Relaxed surfaces of Fe2Sb (P4/nmm)

Miller indices refer to the conventional cell with roughly a = 4.0 Å, c = 6.0 Å. A slab's termination, or an adsorbate's site, needn't be the most stable one. Unless it was free, the lattice is the bulk crystal's, which may come from another functional.

A (001) slab (8 Fe and 4 Sb atoms), relaxed in RPBE:
12
Lattice="4.0387 0 0 0 4.0387 0 0 0 24.0684" pbc="T T F"
Sb 1.01 1.01 7.085
Fe 3.029 3.029 7.554
Fe 3.029 1.01 8.981
Fe 1.01 3.029 8.981
Fe 1.01 1.01 10.427
Sb 3.029 3.029 10.856
Sb 1.01 1.01 13.213
Fe 3.029 3.029 13.64
Fe 3.029 1.01 15.086
Fe 1.01 3.029 15.086
Fe 1.01 1.01 16.514
Sb 3.029 3.029 16.986

A (001) slab with H added as an adsorbate (32 Fe, 1 H and 16 Sb atoms, net moment 0.9 μB), relaxed in RPBE with the first 24 atoms held:
49
Lattice="8.0775 0 0 0 8.0775 0 0 0 24.0684" pbc="T T F"
Sb 1.01 1.01 5.835
Sb 5.048 1.01 5.835
Sb 1.01 5.048 5.835
Sb 5.048 5.048 5.835
Fe 3.029 3.029 6.304
Fe 7.068 3.029 6.304
Fe 3.029 7.068 6.304
Fe 7.068 7.068 6.304
Fe 3.029 1.01 7.731
Fe 7.068 1.01 7.731
Fe 1.01 3.029 7.731
Fe 5.048 3.029 7.731
Fe 3.029 5.048 7.731
Fe 7.068 5.048 7.731
Fe 1.01 7.068 7.731
Fe 5.048 7.068 7.731
Fe 1.01 1.01 9.177
Fe 5.048 1.01 9.177
Fe 1.01 5.048 9.177
Fe 5.048 5.048 9.177
Sb 3.029 3.029 9.606
Sb 7.068 3.029 9.606
Sb 3.029 7.068 9.606
Sb 7.068 7.068 9.606
Sb 1.014 1.014 11.969
Sb 5.053 1.014 11.958
Sb 1.014 5.053 11.958
Sb 5.053 5.053 11.961
Fe 3.034 3.034 12.382
Fe 7.072 3.034 12.382
Fe 3.034 7.072 12.382
Fe 7.072 7.072 12.382
Fe 3.042 1.015 13.821
Fe 7.064 1.015 13.821
Fe 1.015 3.042 13.821
Fe 5.053 3.038 13.834
Fe 3.038 5.053 13.834
Fe 7.069 5.053 13.834
Fe 1.015 7.064 13.821
Fe 5.053 7.069 13.834
Fe 5.053 1.015 15.244
Fe 1.015 5.053 15.244
Fe 1.015 1.015 15.281
Fe 5.053 5.053 15.261
Sb 3.007 3.007 15.729
Sb 7.099 3.007 15.728
Sb 3.007 7.099 15.728
Sb 7.099 7.099 15.729
H 1.015 1.015 16.846

A (001) slab with Cl added as an adsorbate (1 Cl, 32 Fe and 16 Sb atoms, net moment 0.2 μB), relaxed in RPBE with the first 24 atoms held:
49
Lattice="8.0775 0 0 0 8.0775 0 0 0 24.0684" pbc="T T F"
Sb 1.01 1.01 5.835
Sb 5.048 1.01 5.835
Sb 1.01 5.048 5.835
Sb 5.048 5.048 5.835
Fe 3.029 3.029 6.304
Fe 7.068 3.029 6.304
Fe 3.029 7.068 6.304
Fe 7.068 7.068 6.304
Fe 3.029 1.01 7.731
Fe 7.068 1.01 7.731
Fe 1.01 3.029 7.731
Fe 5.048 3.029 7.731
Fe 3.029 5.048 7.731
Fe 7.068 5.048 7.731
Fe 1.01 7.068 7.731
Fe 5.048 7.068 7.731
Fe 1.01 1.01 9.177
Fe 5.048 1.01 9.177
Fe 1.01 5.048 9.177
Fe 5.048 5.048 9.177
Sb 3.029 3.029 9.606
Sb 7.068 3.029 9.606
Sb 3.029 7.068 9.606
Sb 7.068 7.068 9.606
Sb 5.048 5.048 11.939
Sb 1.01 1.01 11.977
Sb 5.048 1.01 11.962
Sb 1.01 5.048 11.962
Fe 3.012 3.012 12.382
Fe 7.085 3.012 12.382
Fe 3.012 7.085 12.382
Fe 7.085 7.085 12.382
Fe 5.048 3.023 13.782
Fe 3.023 5.048 13.782
Fe 7.074 5.048 13.782
Fe 5.048 7.074 13.782
Fe 3.013 1.01 13.862
Fe 7.084 1.01 13.862
Fe 1.01 3.013 13.862
Fe 1.01 7.084 13.862
Fe 5.048 1.01 15.245
Fe 1.01 5.048 15.245
Fe 5.048 5.048 15.192
Fe 1.01 1.01 15.444
Sb 3.076 3.076 15.694
Sb 7.021 3.076 15.694
Sb 3.076 7.021 15.694
Sb 7.021 7.021 15.694
Cl 1.01 1.01 17.737

A (001) slab (32 Fe and 16 Sb atoms), relaxed in RPBE with the first 24 atoms held:
48
Lattice="8.0775 0 0 0 8.0775 0 0 0 24.0684" pbc="T T F"
Sb 1.01 1.01 5.835
Sb 5.048 1.01 5.835
Sb 1.01 5.048 5.835
Sb 5.048 5.048 5.835
Fe 3.029 3.029 6.304
Fe 7.068 3.029 6.304
Fe 3.029 7.068 6.304
Fe 7.068 7.068 6.304
Fe 3.029 1.01 7.731
Fe 7.068 1.01 7.731
Fe 1.01 3.029 7.731
Fe 5.048 3.029 7.731
Fe 3.029 5.048 7.731
Fe 7.068 5.048 7.731
Fe 1.01 7.068 7.731
Fe 5.048 7.068 7.731
Fe 1.01 1.01 9.177
Fe 5.048 1.01 9.177
Fe 1.01 5.048 9.177
Fe 5.048 5.048 9.177
Sb 3.029 3.029 9.606
Sb 7.068 3.029 9.606
Sb 3.029 7.068 9.606
Sb 7.068 7.068 9.606
Sb 1.01 1.01 11.956
Sb 5.048 1.01 11.956
Sb 1.01 5.048 11.956
Sb 5.048 5.048 11.956
Fe 3.028 3.028 12.382
Fe 7.068 3.028 12.382
Fe 3.028 7.068 12.382
Fe 7.068 7.068 12.382
Fe 3.028 1.01 13.829
Fe 7.069 1.01 13.829
Fe 1.01 3.028 13.829
Fe 5.048 3.029 13.826
Fe 3.029 5.048 13.826
Fe 7.068 5.048 13.826
Fe 1.01 7.069 13.829
Fe 5.048 7.068 13.826
Fe 5.048 5.048 15.249
Fe 1.01 1.01 15.26
Fe 5.048 1.01 15.251
Fe 1.01 5.048 15.251
Sb 3.03 3.03 15.725
Sb 7.067 3.03 15.725
Sb 3.03 7.067 15.725
Sb 7.067 7.067 15.725
